Relaxed structures: Cu2Ga2STe3

In Cu2Ga2STe3, one Cu atom in 8 was replaced by Zn, Cd or Pb. All runs used one cell of 32 atoms, in which the atoms and the lattice relaxed.

Zn substituting for Cu in Cu2Ga2STe3 (C2), 1 in 8, relaxed in r2SCAN:
32
Lattice="-2.601 5.8857 5.2716 -2.6369 -5.9101 5.2813 13.0679 0.0397 -0.0594" pbc="T T T"
Cu 11.143 0.015 0.81
Te 2.697 1.326 1.197
Ga 7.073 -0.247 2.006
S 5.222 -1.605 2.606
S 11.743 1.37 2.563
Ga 9.867 -3.219 3.144
Ga 3.415 -0.21 3.211
Ga 9.856 2.716 3.204
Te 1.329 -1.674 3.985
Te 7.768 1.335 4.003
Te 1.285 4.281 4.009
Cu 5.813 -2.928 4.376
Zn -0.702 -0.053 4.44
Cu 5.823 2.966 4.376
Te 10.387 -1.58 5.216
Te 10.46 4.376 5.195
Te 3.927 -4.504 5.255
Te 3.933 1.397 5.262
Cu 2.013 -2.959 6.136
Cu 8.5 0.018 6.096
Cu 2.033 2.969 6.095
Te 6.562 -1.622 6.474
Te 0.071 1.355 6.55
Te 6.581 4.288 6.457
Ga -2.044 -3.24 7.319
Ga 4.462 -0.255 7.29
Ga -2.136 2.662 7.262
S 2.612 -1.618 7.883
S 9.125 1.326 7.859
Ga 0.776 -0.288 8.529
Te 5.169 1.334 9.28
Cu -3.324 -0.032 9.682

Zn substituting for Cu in Cu2Ga2STe3 (C2), 1 in 8, relaxed in PBEsol:
32
Lattice="-2.5796 5.8407 5.2347 -2.613 -5.8651 5.2456 12.9767 0.0369 -0.0481" pbc="T T T"
Cu 11.068 0.021 0.819
Te 2.685 1.315 1.173
Ga 7.025 -0.249 1.999
S 11.667 1.346 2.548
S 5.187 -1.621 2.593
Ga 9.798 -3.201 3.132
Ga 3.394 -0.211 3.194
Ga 9.79 2.698 3.187
Te 1.321 -1.67 3.975
Te 7.71 1.323 4
Te 1.265 4.247 4.007
Cu 5.771 -2.904 4.348
Zn -0.689 -0.05 4.41
Cu 5.787 2.946 4.35
Te 3.903 -4.452 5.224
Te 10.309 -1.558 5.195
Te 3.914 1.407 5.232
Te 10.39 4.365 5.169
Cu 2.004 -2.935 6.1
Cu 8.448 0.02 6.065
Cu 2.026 2.946 6.06
Te 6.53 -1.61 6.415
Te 6.552 4.254 6.404
Te 0.086 1.347 6.5
Ga 4.436 -0.258 7.248
Ga -2.118 2.64 7.209
Ga -2.017 -3.214 7.273
S 2.601 -1.637 7.835
S 9.069 1.287 7.816
Ga 0.778 -0.293 8.474
Te 5.127 1.32 9.244
Cu -3.296 -0.026 9.613

Cd substituting for Cu in Cu2Ga2STe3 (C2), 1 in 8, relaxed in r2SCAN:
32
Lattice="-2.6162 5.9154 5.2902 -2.6419 -5.9428 5.3082 13.12 0.0283 -0.0587" pbc="T T T"
Cu 11.187 0.008 0.767
Te 2.687 1.339 1.208
Ga 7.152 -0.257 2.036
S 11.763 1.468 2.458
S 5.279 -1.585 2.613
Ga 9.866 -3.309 3.17
Ga 3.459 -0.199 3.225
Ga 9.89 2.794 3.184
Te 1.472 -1.787 3.967
Te 7.845 1.348 4.019
Te 1.281 4.307 4.026
Cu 5.799 -2.954 4.382
Cu 5.883 2.973 4.408
Cd -0.664 -0.088 4.464
Te 10.512 4.419 5.188
Te 3.947 -4.574 5.317
Te 10.31 -1.674 5.274
Te 3.967 1.418 5.279
Cu 8.471 0.014 6.14
Cu 2.088 3.016 6.116
Cu 2.037 -3.009 6.197
Te 6.519 -1.622 6.474
Te 6.635 4.286 6.513
Te 0.143 1.411 6.679
Ga 4.435 -0.259 7.304
Ga -2.185 2.641 7.261
Ga -2.043 -3.239 7.355
S 2.628 -1.654 7.938
S 9.104 1.277 7.925
Ga 0.797 -0.309 8.587
Te 5.119 1.316 9.299
Cu -3.335 -0.033 9.731

Cd substituting for Cu in Cu2Ga2STe3 (C2), 1 in 8, relaxed in PBEsol:
32
Lattice="-2.5931 5.8689 5.253 -2.6197 -5.8946 5.2687 13.0284 0.0294 -0.0476" pbc="T T T"
Cu 11.108 0.014 0.773
Te 2.683 1.324 1.179
Ga 7.101 -0.256 2.029
S 11.678 1.433 2.445
S 5.242 -1.6 2.602
Ga 9.809 -3.276 3.145
Ga 3.433 -0.199 3.201
Ga 9.817 2.761 3.172
Te 1.455 -1.778 3.966
Te 7.771 1.338 4.02
Te 1.262 4.27 4.019
Cu 5.771 -2.923 4.356
Cd -0.669 -0.086 4.433
Cu 5.831 2.954 4.379
Te 10.228 -1.643 5.246
Te 3.937 1.425 5.246
Te 10.439 4.396 5.172
Te 3.935 -4.505 5.283
Cu 8.425 0.026 6.108
Cu 2.077 2.999 6.08
Cu 2.032 -2.988 6.162
Te 6.497 -1.602 6.421
Te 6.602 4.256 6.446
Te 0.153 1.409 6.619
Ga -2.146 2.63 7.216
Ga -2.022 -3.219 7.301
Ga 4.409 -0.26 7.259
S 2.609 -1.663 7.885
S 9.077 1.259 7.868
Ga 0.792 -0.303 8.537
Te 5.093 1.308 9.254
Cu -3.306 -0.03 9.657

Cd substituting for Cu in Cu2Ga2STe3 (C2), 1 in 8, relaxed in HSE06:
32
Lattice="-2.6179 5.9533 5.3217 -2.6305 -5.9736 5.3382 13.12 0.014 -0.0471" pbc="T T T"
Cu 11.188 -0.003 0.781
Te 2.674 1.334 1.243
Ga 7.155 -0.253 2.052
S 11.772 1.478 2.511
S 5.28 -1.562 2.63
Ga 9.865 -3.335 3.207
Ga 9.895 2.803 3.211
Ga 3.459 -0.197 3.252
Te 1.482 -1.795 3.975
Te 7.864 1.342 4.033
Te 1.294 4.323 4.029
Cu 5.802 -2.971 4.41
Cu 5.892 2.988 4.447
Cd -0.65 -0.089 4.501
Te 10.509 4.41 5.215
Te 3.95 -4.636 5.349
Te 10.33 -1.719 5.311
Te 3.968 1.388 5.313
Cu 2.044 -3.021 6.232
Cu 8.48 0.006 6.185
Cu 2.085 3.029 6.152
Te 6.518 -1.651 6.539
Te 6.62 4.298 6.59
Te 0.131 1.4 6.736
Ga -2.187 2.671 7.294
Ga -2.03 -3.251 7.396
Ga 4.448 -0.259 7.351
S 2.638 -1.634 7.991
S 9.102 1.31 7.989
Ga 0.809 -0.307 8.64
Te 5.126 1.313 9.348
Cu -3.319 -0.025 9.786

Pb substituting for Cu in Cu2Ga2STe3 (C2), 1 in 8, relaxed in r2SCAN:
32
Lattice="-2.6637 6.0071 5.1747 -2.4258 -6.0089 5.2923 13.1063 -0.2623 0.1421" pbc="T T T"
Cu 11.193 -0.185 0.929
Te 2.471 1.207 1.454
Ga 7.23 -0.544 2.157
S 11.523 1.644 2.302
S 5.453 -1.946 2.717
Ga 3.572 -0.541 3.231
Ga 10.033 -3.502 3.32
Ga 9.73 2.733 3.286
Pb -0.218 0.027 3.866
Te 7.787 1.166 4.101
Te 1.15 4.328 4.099
Te 1.746 -2.261 4.194
Cu 5.809 2.809 4.419
Cu 6.008 -3.226 4.537
Te 10.502 -1.703 5.256
Te 3.906 1.232 5.259
Te -2.646 4.425 5.289
Te 4.166 -4.856 5.513
Cu 2.06 2.868 6.075
Cu 8.588 -0.127 6.191
Cu 2.2 -3.414 6.524
Te 6.656 4.111 6.51
Te 6.605 -1.738 6.566
Te 0.168 1.213 6.64
Ga -1.918 -3.017 7.171
Ga -2.014 2.624 7.237
Ga 4.508 -0.348 7.292
S 2.745 -1.778 8.014
S 9.232 1.078 8.029
Ga 0.897 -0.435 8.646
Te 5.287 1.133 9.319
Cu -3.202 0.048 9.674

Pb substituting for Cu in Cu2Ga2STe3 (C2), 1 in 8, relaxed in PBEsol:
32
Lattice="-2.6396 5.9578 5.107 -2.3995 -5.9625 5.2286 13.0249 -0.2641 0.164" pbc="T T T"
Cu 11.128 -0.179 0.979
Te 2.459 1.183 1.45
Ga 7.192 -0.554 2.136
S 11.452 1.647 2.297
S 5.417 -1.964 2.695
Ga 3.548 -0.568 3.215
Ga 9.976 -3.485 3.321
Ga 9.652 2.723 3.285
Pb -0.18 -0.017 3.696
Te 7.724 1.146 4.088
Te 1.141 4.314 4.08
Te 1.756 -2.299 4.179
Cu 5.775 2.786 4.364
Cu 5.971 -3.205 4.498
Te 10.461 -1.657 5.21
Te 3.882 1.245 5.192
Te -2.621 4.436 5.236
Te 4.145 -4.791 5.462
Cu 2.041 2.846 6.003
Cu 8.56 -0.133 6.139
Te 6.642 4.061 6.431
Cu 2.205 -3.412 6.507
Te 6.591 -1.722 6.484
Te 0.176 1.18 6.479
Ga -1.88 -2.971 7.091
Ga -1.981 2.59 7.132
Ga 4.496 -0.339 7.211
S 2.746 -1.773 7.935
S 9.187 1.043 7.957
Ga 0.898 -0.411 8.521
Te 5.254 1.115 9.257
Cu -3.164 0.057 9.55

Pb substituting for Cu in Cu2Ga2STe3 (C2), 1 in 8, relaxed in HSE06:
32
Lattice="-2.6653 6.0428 5.1912 -2.4209 -6.0476 5.3159 13.1126 -0.2709 0.15" pbc="T T T"
Cu 11.211 -0.207 0.932
Te 2.437 1.21 1.5
Ga 7.243 -0.546 2.16
S 11.533 1.645 2.337
S 5.491 -1.953 2.732
Ga 3.589 -0.573 3.215
Ga 10.038 -3.503 3.337
Ga 9.738 2.719 3.314
Pb -0.17 0.067 3.912
Te 7.785 1.166 4.098
Te 1.149 4.353 4.086
Te 1.729 -2.27 4.193
Cu 5.782 2.817 4.437
Cu 6.033 -3.26 4.579
Te 10.542 -1.719 5.256
Te 3.897 1.172 5.28
Te -2.629 4.392 5.314
Te 4.166 -4.912 5.537
Cu 2.068 2.883 6.084
Cu 8.591 -0.141 6.204
Te 6.655 4.122 6.542
Cu 2.182 -3.433 6.553
Te 6.609 -1.771 6.641
Te 0.155 1.221 6.694
Ga -1.922 -3.03 7.176
Ga 4.522 -0.349 7.332
Ga -2.022 2.638 7.272
S 2.736 -1.744 8.046
S 9.222 1.119 8.06
Ga 0.889 -0.434 8.689
Te 5.327 1.131 9.351
Cu -3.196 0.067 9.724
